Relaxed surfaces of AlGaAs2 (P-4m2)

Miller indices refer to the conventional cell with roughly a = 4.0 Å, c = 5.7 Å. A slab's termination, or an adsorbate's site, needn't be the most stable one. Unless it was free, the lattice is the bulk crystal's, which may come from another functional.

A (112) slab with N added as an adsorbate (4 Al, 8 As, 4 Ga and 1 N atoms, net moment 1 μB), relaxed in RPBE with the first 8 atoms held:
17
Lattice="5.7915 0 0 0 8.1819 0 0 0 20.0935" pbc="T T F"
As 1.427 4.089 5.486
As 1.428 8.168 5.474
Ga 2.622 2.035 6.215
Al 2.596 6.128 6.244
Al 0.166 4.084 7.643
Ga 0.154 8.173 7.649
As 4.488 2.05 7.845
As 4.488 6.116 7.815
As 1.532 0.039 9.783
As 1.606 4.079 9.787
Al 3.063 2.035 9.947
Ga 3.019 6.189 9.91
N 4.274 6.685 11.284
Al 5.392 8.177 11.332
Ga 5.745 3.841 11.649
As 4.237 1.988 12.165
As 5.198 6.023 12.77

A (112) slab with N added as an adsorbate (4 Al, 8 As, 4 Ga and 1 N atoms, net moment 1 μB), relaxed in RPBE with the first 8 atoms held:
17
Lattice="5.7915 0 0 0 8.1819 0 0 0 20.0935" pbc="T T F"
As 1.427 4.089 5.486
As 1.428 8.168 5.474
Ga 2.622 2.035 6.215
Al 2.596 6.128 6.244
Al 0.166 4.084 7.643
Ga 0.154 8.173 7.649
As 4.488 2.05 7.845
As 4.488 6.116 7.815
As 1.609 0.005 9.726
As 1.597 4.056 9.751
Al 3.062 2.013 9.902
Ga 3.094 6.136 10.027
Ga 5.538 3.796 11.356
Al 5.773 0.177 11.542
As 4.198 1.925 12.132
As 4.339 5.797 12.299
N 5.737 6.879 12.58

A (112) slab (4 Al, 8 As and 4 Ga atoms), relaxed in RPBE with the first 8 atoms held:
16
Lattice="5.7915 0 0 0 8.1819 0 0 0 20.0935" pbc="T T F"
As 1.427 4.089 5.486
As 1.428 8.168 5.474
Ga 2.622 2.035 6.215
Al 2.596 6.128 6.244
Al 0.166 4.084 7.643
Ga 0.154 8.173 7.649
As 4.488 2.05 7.845
As 4.488 6.116 7.815
As 1.595 4.064 9.739
As 1.587 8.177 9.776
Al 3.053 2.025 9.947
Ga 3.049 6.125 9.941
Al 5.48 8.173 11.337
Ga 5.522 4.083 11.367
As 4.318 2.031 12.097
As 4.325 6.127 12.114
